Relaxed structures: SrPt2Zn3

In SrPt2Zn3, every Sr atom was replaced by Ca, Ba or La. Each began in the structure of SrPt2Zn3, and the atoms and the lattice relaxed within its symmetry.

SrPt2Zn3 (P6/mmm), relaxed in LDA (GPAW):
{"group": "P6/mmm", "cell": {"a": 5.467, "c": 4.017}, "sites": [["Pt", "2c", "1/3", "2/3", 0], ["Sr", "1a", 0, 0, 0], ["Zn", "3g", 0, 0.5, 0.5]]}

SrPt2Zn3 (P6/mmm), relaxed in MS-PBEl (VASP):
{"group": "P6/mmm", "cell": {"a": 5.564, "c": 4.085}, "sites": [["Pt", "2c", "1/3", "2/3", 0], ["Sr", "1a", 0, 0, 0], ["Zn", "3g", 0, 0.5, 0.5]]}

SrPt2Zn3 (P6/mmm), relaxed in HSE06 (our DFT code):
{"group": "P6/mmm", "cell": {"a": 5.634, "c": 4.086}, "sites": [["Pt", "2c", "1/3", "2/3", 0], ["Sr", "1a", 0, 0, 0], ["Zn", "3g", 0, 0.5, 0.5]]}

CaPt2Zn3 (P6/mmm), relaxed in PBEsol (our DFT code):
{"group": "P6/mmm", "cell": {"a": 5.327, "c": 4.16}, "sites": [["Ca", "1a", 0, 0, 0], ["Pt", "2c", "1/3", "2/3", 0], ["Zn", "3g", 0, 0.5, 0.5]]}

CaPt2Zn3 (P6/mmm), relaxed in LDA (GPAW):
{"group": "P6/mmm", "cell": {"a": 5.262, "c": 4.111}, "sites": [["Ca", "1a", 0, 0, 0], ["Pt", "2c", "1/3", "2/3", 0], ["Zn", "3g", 0, 0.5, 0.5]]}

CaPt2Zn3 (P6/mmm), relaxed in r2SCAN+D3(BJ) (our DFT code):
{"group": "P6/mmm", "cell": {"a": 5.322, "c": 4.16}, "sites": [["Ca", "1a", 0, 0, 0], ["Pt", "2c", "1/3", "2/3", 0], ["Zn", "3g", 0, 0.5, 0.5]]}

CaPt2Zn3 (P6/mmm), relaxed in HSE06 (our DFT code):
{"group": "P6/mmm", "cell": {"a": 5.439, "c": 4.151}, "sites": [["Ca", "1a", 0, 0, 0], ["Pt", "2c", "1/3", "2/3", 0], ["Zn", "3g", 0, 0.5, 0.5]]}

BaPt2Zn3 (P6/mmm), relaxed in PBEsol (our DFT code):
{"group": "P6/mmm", "cell": {"a": 5.759, "c": 3.97}, "sites": [["Ba", "1a", 0, 0, 0], ["Pt", "2c", "1/3", "2/3", 0], ["Zn", "3g", 0, 0.5, 0.5]]}

BaPt2Zn3 (P6/mmm), relaxed in LDA (GPAW):
{"group": "P6/mmm", "cell": {"a": 5.716, "c": 3.906}, "sites": [["Ba", "1a", 0, 0, 0], ["Pt", "2c", "1/3", "2/3", 0], ["Zn", "3g", 0, 0.5, 0.5]]}

BaPt2Zn3 (P6/mmm), relaxed in r2SCAN+D3(BJ) (our DFT code):
{"group": "P6/mmm", "cell": {"a": 5.801, "c": 3.948}, "sites": [["Ba", "1a", 0, 0, 0], ["Pt", "2c", "1/3", "2/3", 0], ["Zn", "3g", 0, 0.5, 0.5]]}

BaPt2Zn3 (P6/mmm), relaxed in HSE06 (our DFT code):
{"group": "P6/mmm", "cell": {"a": 5.856, "c": 4.005}, "sites": [["Ba", "1a", 0, 0, 0], ["Pt", "2c", "1/3", "2/3", 0], ["Zn", "3g", 0, 0.5, 0.5]]}

LaPt2Zn3 (P6/mmm), relaxed in LDA (GPAW):
{"group": "P6/mmm", "cell": {"a": 5.349, "c": 4.153}, "sites": [["La", "1a", 0, 0, 0], ["Pt", "2c", "1/3", "2/3", 0], ["Zn", "3g", 0, 0.5, 0.5]]}

LaPt2Zn3 (P6/mmm), relaxed in r2SCAN+D3(BJ) (our DFT code):
{"group": "P6/mmm", "cell": {"a": 5.424, "c": 4.196}, "sites": [["La", "1a", 0, 0, 0], ["Pt", "2c", "1/3", "2/3", 0], ["Zn", "3g", 0, 0.5, 0.5]]}

LaPt2Zn3 (P6/mmm), relaxed in MS-PBEl (VASP):
{"group": "P6/mmm", "cell": {"a": 5.445, "c": 4.197}, "sites": [["La", "1a", 0, 0, 0], ["Pt", "2c", "1/3", "2/3", 0], ["Zn", "3g", 0, 0.5, 0.5]]}

LaPt2Zn3 (P6/mmm), held on the lattice of SrPt2Zn3, relaxed in r2SCAN (our DFT code):
{"group": "P6/mmm", "cell": {"a": 5.584, "c": 4.077}, "sites": [["La", "1a", 0, 0, 0], ["Pt", "2c", "1/3", "2/3", 0], ["Zn", "3g", 0, 0.5, 0.5]]}

LaPt2Zn3 (P6/mmm), held on the lattice of SrPt2Zn3, relaxed in PBEsol (our DFT code):
{"group": "P6/mmm", "cell": {"a": 5.527, "c": 4.073}, "sites": [["La", "1a", 0, 0, 0], ["Pt", "2c", "1/3", "2/3", 0], ["Zn", "3g", 0, 0.5, 0.5]]}

LaPt2Zn3 (P6/mmm), held on the lattice of SrPt2Zn3, relaxed in LDA (GPAW):
{"group": "P6/mmm", "cell": {"a": 5.467, "c": 4.017}, "sites": [["La", "1a", 0, 0, 0], ["Pt", "2c", "1/3", "2/3", 0], ["Zn", "3g", 0, 0.5, 0.5]]}

LaPt2Zn3 (P6/mmm), held on the lattice of SrPt2Zn3, relaxed in r2SCAN+D3(BJ) (our DFT code):
{"group": "P6/mmm", "cell": {"a": 5.533, "c": 4.072}, "sites": [["La", "1a", 0, 0, 0], ["Pt", "2c", "1/3", "2/3", 0], ["Zn", "3g", 0, 0.5, 0.5]]}

LaPt2Zn3 (P6/mmm), held on the lattice of SrPt2Zn3, relaxed in HSE06 (our DFT code):
{"group": "P6/mmm", "cell": {"a": 5.632, "c": 4.087}, "sites": [["La", "1a", 0, 0, 0], ["Pt", "2c", "1/3", "2/3", 0], ["Zn", "3g", 0, 0.5, 0.5]]}
